Relaxed point defects in MnFe2Sn3 (Cmmm)

Each is one defect in a periodic cell, named by the atoms that it adds and removes. Nearby atoms may have rearranged, and its site needn't be the most stable one. Unless it was free, the lattice is the bulk crystal's, which may come from another functional.

One Fe vacancy (Fe15Mn8Sn24, net moment 58.1 μB), relaxed in r2SCAN:
47
Lattice="5.3264 0 9.0373 -5.3264 0 9.0373 -5.3264 -9.3213 0" pbc="T T T"
Fe -1.332 -2.33 0
Sn -5.316 -7.72 2.202
Sn -2.674 -6.262 2.202
Sn -2.662 -3.105 2.261
Sn -0.001 -1.556 2.261
Sn -7.985 -9.32 4.511
Mn -5.323 -9.312 4.508
Sn -2.658 -9.32 4.526
Fe -6.658 -6.991 4.519
Fe -3.995 -6.991 4.466
Fe -1.332 -6.991 4.519
Sn -5.331 -4.662 4.526
Mn -2.666 -4.67 4.508
Sn -0.005 -4.662 4.511
Fe -3.995 -2.33 4.519
Fe -1.332 -2.33 4.518
Fe 1.332 -2.33 4.519
Sn -5.325 -7.754 6.765
Sn -2.665 -6.228 6.765
Sn -2.661 -3.092 6.774
Sn -0.002 -1.569 6.774
Sn -8.026 -9.229 9.037
Fe -6.571 -6.991 9.037
Fe -3.995 -6.991 9.037
Fe -1.419 -6.991 9.037
Sn 0.036 -4.753 9.037
Mn -2.635 -4.655 9.037
Mn -7.953 -4.643 9.037
Sn -5.298 -4.64 9.037
Fe -3.976 -2.312 9.037
Fe -1.332 -2.33 9.037
Fe 1.313 -2.349 9.037
Mn -0.028 -0.005 9.037
Sn 2.635 -0.021 9.037
Mn 5.29 -0.017 9.037
Sn -5.325 -7.754 11.309
Sn -2.665 -6.228 11.309
Sn -2.661 -3.092 11.3
Sn -0.002 -1.569 11.3
Mn -5.323 -9.312 13.567
Fe -3.995 -6.991 13.609
Mn -2.666 -4.67 13.567
Fe -1.332 -2.33 13.556
Sn -2.662 -3.105 15.813
Sn -0.001 -1.556 15.813
Sn -5.316 -7.72 15.873
Sn -2.674 -6.262 15.873

One Mn vacancy (Fe16Mn7Sn24, net moment 57.1 μB), relaxed in r2SCAN:
47
Lattice="5.3264 0 9.0373 -5.3264 0 9.0373 -5.3264 -9.3213 0" pbc="T T T"
Mn -2.663 -4.661 0
Sn -5.326 -7.82 2.175
Sn 0 -1.502 2.175
Sn -2.675 -6.235 2.264
Sn -2.651 -3.087 2.264
Fe -6.65 -6.994 4.512
Fe -4.003 -6.994 4.512
Sn -5.326 -4.661 4.519
Mn -2.663 -4.661 4.519
Sn 0 -4.661 4.519
Fe -1.323 -2.327 4.512
Fe 1.323 -2.327 4.512
Sn -2.663 0 4.519
Mn 0 0 4.466
Sn 2.663 0 4.519
Sn -5.326 -7.767 6.772
Sn -2.651 -6.235 6.774
Sn -2.675 -3.087 6.774
Sn 0 -1.554 6.772
Fe -6.68 -7.019 9.037
Fe -3.973 -7.019 9.037
Fe -1.355 -6.936 9.037
Fe 1.355 -6.936 9.037
Sn -5.326 -4.698 9.037
Mn -2.663 -4.661 9.037
Sn 0 -4.624 9.037
Fe -6.682 -2.386 9.037
Fe -3.971 -2.386 9.037
Fe -1.353 -2.303 9.037
Fe 1.353 -2.303 9.037
Sn -2.805 0 9.037
Mn 0 0 9.037
Sn 2.805 0 9.037
Sn -5.326 -7.767 11.303
Sn -2.651 -6.235 11.301
Sn -2.675 -3.087 11.301
Sn 0 -1.554 11.303
Fe -6.65 -6.994 13.563
Fe -4.003 -6.994 13.563
Mn -2.663 -4.661 13.556
Fe -1.323 -2.327 13.563
Fe 1.323 -2.327 13.563
Mn 0 0 13.608
Sn -2.675 -6.235 15.811
Sn -2.651 -3.087 15.811
Sn -5.326 -7.82 15.9
Sn 0 -1.502 15.9

One Sn vacancy (Fe16Mn8Sn23, net moment 62 μB), relaxed in r2SCAN:
47
Lattice="5.3264 0 9.0373 -5.3264 0 9.0373 -5.3264 -9.3213 0" pbc="T T T"
Mn -2.661 -4.667 0.01
Mn 0 0.001 0.027
Sn -2.82 -6.317 2.266
Sn -2.618 -3.096 2.253
Mn -5.327 -7.769 2.352
Sn 0 -1.336 2.353
Sn -7.788 -9.292 4.443
Sn -2.865 -9.292 4.443
Fe -1.361 -7.012 4.516
Mn -2.658 -4.652 4.51
Fe -1.342 -2.382 4.511
Fe -3.961 -2.291 4.507
Fe -6.641 -6.92 4.566
Fe -4.012 -6.92 4.566
Sn -5.327 -7.82 6.731
Sn 0 -1.497 6.703
Sn -2.669 -6.236 6.788
Sn -2.648 -3.079 6.781
Mn -5.327 -9.317 9.01
Fe -6.656 -6.991 9.045
Fe -3.997 -6.991 9.045
Fe -1.296 -7.007 9.031
Fe 1.295 -7.007 9.031
Mn -2.665 -4.667 9.047
Sn 0 -4.669 9.045
Fe -6.648 -2.334 9.039
Fe -4.005 -2.334 9.039
Fe -1.328 -2.327 9.038
Fe 1.327 -2.327 9.038
Sn -8.004 -9.312 9.084
Sn -2.649 -9.312 9.084
Sn -5.327 -4.664 9.062
Sn -5.327 -7.724 11.295
Sn -2.506 -6.317 11.304
Sn -2.709 -3.096 11.29
Sn 0 -1.555 11.29
Mn -5.327 -9.311 13.537
Sn -5.327 -4.698 13.542
Mn -2.668 -4.652 13.547
Fe -3.984 -2.382 13.548
Fe -1.366 -2.291 13.544
Fe -3.965 -7.012 13.553
Sn 0 -4.619 13.56
Sn -5.327 -7.775 15.8
Sn -2.658 -6.236 15.826
Sn -2.679 -3.079 15.818
Sn 0 -1.549 15.808
